Relaxed point defects in TiCoNi2 (Cmcm)

Each is one defect in a periodic cell, named by the atoms that it adds and removes. Nearby atoms may have rearranged, and its site needn't be the most stable one. Unless it was free, the lattice is the bulk crystal's, which may come from another functional.

One Ti vacancy (Co16Ni32Ti15, net moment 19.4 μB), relaxed in r2SCAN:
63
Lattice="5.0132 0 -8.2504 5.0132 0 8.2504 -5.0132 -8.8568 0" pbc="T T T"
Ni 1.233 -6.668 -8.236
Ni 1.271 -8.066 -6.197
Co 2.505 -5.937 -6.181
Ni 3.798 -3.606 -6.197
Co 5.004 -1.449 -6.243
Ni 3.757 -2.202 -4.157
Ti 0.001 -8.853 -4.111
Co 2.507 -8.851 -4.107
Ni 1.265 -6.654 -4.106
Ni 3.757 -6.654 -4.093
Co 0.003 -4.428 -4.125
Ti 2.508 -4.428 -4.125
Co 5.01 -4.428 -4.125
Ti -2.489 -7.426 -2.073
Ni -1.205 -5.237 -2.065
Ni 1.218 -5.24 -2.063
Ni 3.798 -5.25 -2.054
Ti 0.007 -3.012 -2.085
Ti 5.006 -3.002 -2.075
Co 2.505 -2.919 -2.069
Ni 1.271 -0.79 -2.053
Ni 3.709 -0.797 -2.062
Ni 6.308 -0.809 -2.071
Ti 2.493 -7.484 -1.97
Co 0.019 -7.368 -2.046
Ni -1.258 -6.656 0
Ni 3.774 -6.654 0.027
Ni 1.242 -6.615 0.017
Ti -2.508 -4.436 0
Co -0.008 -4.419 -0.005
Ti 2.505 -4.421 0
Co 5.005 -4.438 0.005
Ni 1.233 -2.188 -0.014
Ni 3.755 -2.201 0
Ni 6.255 -2.241 -0.017
Co 2.444 0 0
Ti 5.072 0 0
Co 9.983 0 0
Ni 3.75 -8.07 2.044
Co 5.032 -1.488 2.046
Ti 7.507 -1.372 1.97
Ni -1.304 -8.06 2.062
Ni 1.295 -8.047 2.07
Ti -0.007 -5.854 2.075
Co 2.507 -5.939 2.051
Ti 5.02 -5.845 2.085
Ni 1.201 -3.616 2.054
Ni 3.808 -3.62 2.065
Ni 6.231 -3.616 2.063
Ti 2.524 -1.431 2.073
Ni 1.249 -6.64 4.145
Ni 3.756 -6.647 4.123
Ti 2.505 -4.428 4.125
Ni 1.249 -2.216 4.105
Ni 3.756 -2.21 4.127
Ni 6.278 -2.202 4.106
Ti 5.014 -0.003 4.111
Co 7.52 -0.006 4.107
Co -0.009 -7.408 6.243
Ni 1.201 -5.241 6.196
Co 2.507 -2.917 6.199
Ni 3.75 -0.786 6.206
Ni 3.774 -2.202 8.223

One Co vacancy (Co15Ni32Ti16, net moment 14.5 μB), relaxed in r2SCAN:
63
Lattice="5.0132 0 -8.2504 5.0132 0 8.2504 -5.0132 -8.8568 0" pbc="T T T"
Ni 3.753 -2.227 -8.245
Ni 1.289 -8.047 -6.19
Co 2.487 -5.918 -6.207
Ni 3.8 -3.631 -6.19
Co 5.013 -1.508 -6.18
Ni 1.246 -6.635 -4.147
Ti 2.507 -4.428 -4.125
Co 5.013 -4.42 -4.115
Ni 1.251 -2.21 -4.11
Ni 3.767 -2.222 -4.104
Ni 6.259 -2.222 -4.104
Co 2.508 0 -4.125
Ti 5.013 0 -4.125
Co 7.518 0 -4.125
Ti -2.501 -7.428 -2.077
Ti 2.501 -7.428 -2.077
Co 0 -7.349 -2.07
Ni -1.214 -5.226 -2.06
Ni 1.214 -5.226 -2.06
Ni 3.801 -5.237 -2.074
Ti 0 -3.005 -2.06
Ni 1.303 -0.806 -2.057
Ni 3.724 -0.809 -2.06
Ni 6.302 -0.809 -2.06
Ti 5.013 -3.053 -1.982
Co 2.526 -2.939 -2.043
Ti 0 -8.84 -0.003
Ni -3.76 -6.67 -0.02
Ni 3.76 -6.67 -0.02
Ni -1.26 -6.63 -0.005
Ni 1.26 -6.63 -0.005
Co 0 -4.428 0
Ti 2.582 -4.428 0
Ti 7.444 -4.428 0
Ni 1.26 -2.227 0.005
Ni 3.76 -2.187 0.02
Ni 6.267 -2.187 0.02
Ti 0 -0.017 0.003
Co 2.507 0 0
Co 7.52 0 0
Co 2.526 -5.918 2.043
Ti 5.013 -5.804 1.982
Ni -1.303 -8.051 2.057
Ni 1.303 -8.051 2.057
Ni 3.724 -8.047 2.06
Ti 0 -5.852 2.06
Ni 1.214 -3.631 2.06
Ni 3.801 -3.619 2.074
Ni 6.225 -3.619 2.074
Co 5.013 -1.503 2.053
Ti 2.501 -1.429 2.077
Ti 7.526 -1.429 2.077
Ni -1.251 -6.646 4.11
Ni 1.251 -6.646 4.11
Ni 3.767 -6.635 4.104
Ti 2.507 -4.428 4.125
Co 5.013 -4.437 4.115
Ni 3.762 -2.21 4.141
Ti 5.013 0 4.125
Co 0 -7.353 6.197
Ni 1.212 -5.237 6.176
Co 2.487 -2.939 6.207
Ni 3.711 -0.806 6.193

One Ni vacancy (Co16Ni31Ti16, net moment 15.8 μB), relaxed in r2SCAN:
63
Lattice="5.0132 0 -8.2504 5.0132 0 8.2504 -5.0132 -8.8568 0" pbc="T T T"
Ni 1.312 -8.058 -6.18
Co 2.508 -5.94 -6.188
Ni 3.797 -3.628 -6.197
Co 5.013 -1.488 -6.196
Ti 0.006 -8.856 -4.127
Co -2.503 -8.841 -4.107
Ni -1.253 -6.643 -4.125
Ni 1.247 -6.647 -4.125
Ti 2.501 -4.432 -4.132
Co 5.003 -4.424 -4.135
Ni 1.253 -2.214 -4.125
Ni 3.76 -2.21 -4.128
Co -0.016 -7.359 -2.059
Ti 2.498 -7.427 -2.063
Ni -1.226 -5.238 -2.057
Ni 1.198 -5.232 -2.066
Ni 3.804 -5.229 -2.058
Ti 0.001 -3.002 -2.065
Ti 5.008 -2.99 -2.065
Co 2.504 -2.925 -2.067
Ni 1.298 -0.789 -2.054
Ni 3.714 -0.791 -2.06
Ni 6.317 -0.804 -2.059
Ti -2.547 -7.398 -1.994
Co 2.526 -8.854 0.002
Ti -4.975 -8.794 0
Ni -1.242 -6.654 0.013
Ni 1.253 -6.643 0
Ni 3.749 -6.631 -0.013
Ti 7.481 -4.492 0
Co -0.019 -4.431 -0.002
Ti 2.494 -4.424 -0.002
Co 4.999 -4.426 -0.015
Ni -1.253 -2.214 0
Ni 1.248 -2.205 -0.001
Ni 3.76 -2.214 0
Ni 6.272 -2.223 0.001
Co 2.521 -0.002 0.015
Ti 5.026 -0.004 0.002
Ti 5.054 -5.888 1.994
Ni -1.297 -8.056 2.058
Ni 1.309 -8.054 2.066
Ni 3.733 -8.047 2.057
Ti 0.009 -5.858 2.063
Co 2.522 -5.926 2.059
Ni 1.202 -3.624 2.059
Ni 3.806 -3.638 2.06
Ni 6.221 -3.639 2.054
Co 5.016 -1.503 2.067
Ti 2.512 -1.438 2.065
Ti 7.519 -1.426 2.065
Ti 0.006 -8.854 4.132
Ni -1.253 -6.643 4.125
Ni 1.26 -6.638 4.125
Ti 2.501 -4.429 4.127
Co 5.01 -4.444 4.107
Ni 1.253 -2.214 4.125
Ni 3.76 -2.218 4.128
Co 2.517 -0.004 4.135
Co -0.002 -7.345 6.188
Ni 1.194 -5.227 6.18
Co 2.506 -2.941 6.196
Ni 3.723 -0.8 6.197
